Relaxed structures: Fm-3m Ag(110) on C2/m AlWO4(20-1)

6 cells of Ag(110) on 2 of AlWO4(20-1), with [1-10] along [010]; the film is strained by +2.9% and −1.1% in the plane and −0.8% along its normal. The learned potential PET-MAD placed the film on the substrate, for up to three pairs of terminations. DFT then relaxed up to 6 Å on each side of the interface, with the rest of the substrate held and the rest of the film rigid, and the same atoms of each slab alone.

The interface (Ag48Al28O112W28), relaxed in r2SCAN+rVV10:
216
Lattice="5.7096 0 0 0 12.6005 0 0 0 48" pbc="T T F"
O 0.003 0.028 6.795
O 2.857 6.328 6.795
O -0.001 6.24 7.045
O 2.854 12.54 7.045
O 1.408 1.936 8.17
O 4.301 1.933 8.169
O 1.464 4.305 8.165
O 4.245 4.303 8.165
W 1.528 6.264 8.187
W 4.185 6.264 8.184
O 1.446 8.233 8.169
O 4.263 8.236 8.17
O 1.391 10.604 8.165
O 4.318 10.605 8.165
W 1.33 12.564 8.184
W 4.383 12.565 8.187
Al 0 3.148 8.37
Al 2.855 9.448 8.37
Al 2.855 3.077 8.531
Al 0 9.378 8.531
O 0 6.297 9.541
O 2.855 12.597 9.541
O 2.853 6.253 9.665
O 5.708 12.553 9.665
O 5.707 3.159 10.142
O 2.853 9.459 10.142
O 2.856 3.108 10.315
O 0.001 9.408 10.315
Al 2.854 0.025 11.467
Al 5.709 6.325 11.467
O 1.387 1.226 11.559
O 4.321 1.225 11.559
W 1.299 3.134 11.629
W 4.411 3.133 11.629
O 1.399 5.04 11.562
O 4.31 5.04 11.563
O 1.466 7.525 11.559
O 4.242 7.527 11.559
W 1.556 9.433 11.629
W 4.154 9.434 11.629
O 1.456 11.34 11.563
O 4.254 11.34 11.562
Al 2.854 6.242 11.672
Al 5.709 12.543 11.672
O 2.855 3.146 12.908
O 0 9.446 12.908
O 0 3.112 13.097
O 2.855 9.412 13.097
O 2.855 0.006 13.398
O 0 6.307 13.398
O 2.855 6.273 13.587
O 0 12.573 13.587
Al 2.855 3.166 14.781
Al 0 9.466 14.781
O 1.448 1.886 14.89
O 4.261 1.886 14.89
O 1.407 4.386 14.88
O 4.303 4.386 14.88
W 1.302 6.286 14.885
W 4.407 6.286 14.885
O 1.407 8.186 14.89
O 4.303 8.186 14.89
O 1.448 10.686 14.88
O 4.261 10.686 14.88
W 1.552 12.586 14.885
W 4.157 12.586 14.885
Al 0 3.106 14.989
Al 2.855 9.406 14.989
O 0 -0.001 16.183
O 2.855 6.3 16.183
O 0 6.266 16.372
O 2.855 12.566 16.372
O 2.855 3.16 16.673
O 0 9.46 16.673
O 0 3.126 16.862
O 2.855 9.426 16.862
Al 0 0.02 18.056
Al 2.855 6.32 18.056
O 1.448 1.239 18.155
O 4.261 1.239 18.155
W 1.552 3.14 18.16
W 4.157 3.14 18.16
O 1.448 5.04 18.165
O 4.261 5.04 18.165
O 1.407 7.54 18.155
O 4.303 7.54 18.155
W 1.302 9.44 18.16
W 4.407 9.44 18.16
O 1.407 11.34 18.165
O 4.303 11.34 18.165
Al 0 6.26 18.264
Al 2.855 12.56 18.264
O 0 3.153 19.459
O 2.855 9.453 19.459
O 2.855 3.119 19.647
O 0 9.419 19.647
O 0 0.014 19.948
O 2.855 6.314 19.948
O 0 6.28 20.137
O 2.855 12.58 20.137
Al 0 3.173 21.331
Al 2.855 9.473 21.331
O 1.407 1.893 21.44
O 4.303 1.893 21.44
O 1.448 4.393 21.43
O 4.261 4.393 21.43
W 1.552 6.293 21.435
W 4.157 6.293 21.435
O 1.448 8.194 21.44
O 4.261 8.194 21.44
O 1.407 10.693 21.43
O 4.303 10.693 21.43
W 1.302 12.593 21.435
W 4.407 12.593 21.435
Al 2.855 3.113 21.539
Al 0 9.413 21.539
O 2.855 0.006 22.734
O 0 6.307 22.734
O 2.855 6.273 22.922
O 0 12.573 22.922
O 0 3.167 23.224
O 2.855 9.467 23.224
O 2.855 3.133 23.412
O 0 9.433 23.412
Al 2.855 0.033 24.64
Al 0 6.331 24.64
O 1.405 1.246 24.736
O 4.304 1.246 24.736
W 1.296 3.149 24.696
W 4.414 3.149 24.696
O 1.403 5.05 24.749
O 4.306 5.05 24.749
O 1.448 7.546 24.736
O 4.261 7.546 24.736
W 1.558 9.449 24.694
W 4.152 9.449 24.694
O 1.452 11.349 24.749
O 4.257 11.35 24.749
Al 2.855 6.266 24.857
Al 0 12.568 24.856
O 2.855 3.165 26.009
O 0 9.47 26.006
O 0 3.117 26.197
O 2.855 9.412 26.19
O 2.855 0.03 26.576
O 0 6.321 26.578
O 2.855 6.287 26.762
O 0 12.59 26.761
Al 2.854 3.189 27.806
Al 0 9.492 27.805
Al 0 3.111 27.984
Al 2.855 9.407 27.97
W 1.563 0.003 28.089
W 4.146 0.004 28.089
W 1.291 6.299 28.09
W 4.419 6.299 28.09
O 1.466 1.957 28.162
O 4.243 1.958 28.162
O 1.412 4.348 28.153
O 4.298 4.347 28.153
O 1.383 8.262 28.164
O 4.327 8.261 28.164
O 1.453 10.644 28.153
O 4.256 10.644 28.153
O 2.855 6.36 29.313
O 0 12.584 29.314
O 0 6.262 29.585
O 2.855 12.591 29.582
Ag 2.854 3.149 31.344
Ag 5.709 3.157 31.339
Ag 2.853 7.333 31.359
Ag 5.708 11.578 31.353
Ag 5.708 7.38 31.476
Ag 2.854 11.521 31.487
Ag 1.422 1.082 32.714
Ag 4.285 1.082 32.714
Ag 1.431 5.223 32.715
Ag 4.277 5.223 32.715
Ag 1.425 9.451 32.681
Ag 4.282 9.451 32.681
Ag 2.854 7.353 34.136
Ag 5.709 11.552 34.132
Ag 2.854 3.147 34.173
Ag 5.708 3.158 34.173
Ag 5.709 7.35 34.194
Ag 2.854 11.552 34.199
Ag 1.422 1.049 35.585
Ag 4.285 1.049 35.585
Ag 1.43 5.255 35.585
Ag 4.278 5.255 35.585
Ag 1.425 9.452 35.584
Ag 4.282 9.452 35.585
Ag -0.001 3.152 37.008
Ag 2.854 3.152 37.008
Ag -0.001 7.352 37.008
Ag 2.854 7.352 37.008
Ag -0.001 11.552 37.008
Ag 2.854 11.552 37.008
Ag 1.432 1.052 38.409
Ag 4.287 1.052 38.409
Ag 1.432 5.252 38.409
Ag 4.287 5.252 38.409
Ag 1.432 9.452 38.409
Ag 4.287 9.452 38.409
Ag 0.002 3.151 39.91
Ag 2.857 3.151 39.91
Ag 0.002 7.351 39.91
Ag 2.857 7.351 39.91
Ag 0.002 11.552 39.91
Ag 2.857 11.552 39.91
Ag 1.427 1.051 41.194
Ag 4.282 1.051 41.194
Ag 1.427 5.251 41.194
Ag 4.282 5.251 41.194
Ag 1.427 9.451 41.194
Ag 4.282 9.451 41.194

The strained slab of Fm-3m Ag(110) alone (Ag48), relaxed in r2SCAN+rVV10:
48
Lattice="5.7096 0 0 0 12.6005 0 0 0 23.04" pbc="T T F"
Ag 2.846 3.156 6.617
Ag 5.7 3.155 6.617
Ag 2.844 7.356 6.615
Ag 5.699 7.359 6.615
Ag 2.844 11.552 6.616
Ag 5.699 11.553 6.616
Ag 1.421 1.053 7.898
Ag 4.275 1.052 7.896
Ag 1.421 5.256 7.898
Ag 4.276 5.256 7.898
Ag 1.419 9.454 7.902
Ag 4.273 9.454 7.902
Ag 2.851 3.149 9.406
Ag 5.703 3.152 9.406
Ag 2.849 7.349 9.406
Ag 5.702 7.349 9.406
Ag 2.849 11.553 9.406
Ag 5.704 11.555 9.405
Ag 4.275 1.05 10.798
Ag 1.42 1.051 10.8
Ag 1.419 5.249 10.799
Ag 4.274 5.25 10.799
Ag 1.421 9.449 10.799
Ag 4.277 9.45 10.798
Ag 2.847 3.149 12.24
Ag 5.702 3.149 12.24
Ag 2.847 7.349 12.24
Ag 5.702 7.349 12.24
Ag 2.847 11.55 12.24
Ag 5.702 11.55 12.24
Ag 1.425 1.049 13.64
Ag 4.28 1.049 13.64
Ag 1.425 5.249 13.64
Ag 4.28 5.249 13.64
Ag 1.425 9.45 13.64
Ag 4.28 9.45 13.64
Ag 2.849 3.149 15.141
Ag 5.704 3.149 15.141
Ag 2.849 7.349 15.141
Ag 5.704 7.349 15.141
Ag 2.849 11.549 15.141
Ag 5.704 11.549 15.141
Ag 1.419 1.049 16.425
Ag 4.274 1.049 16.425
Ag 1.419 5.249 16.425
Ag 4.274 5.249 16.425
Ag 1.419 9.449 16.425
Ag 4.274 9.449 16.425
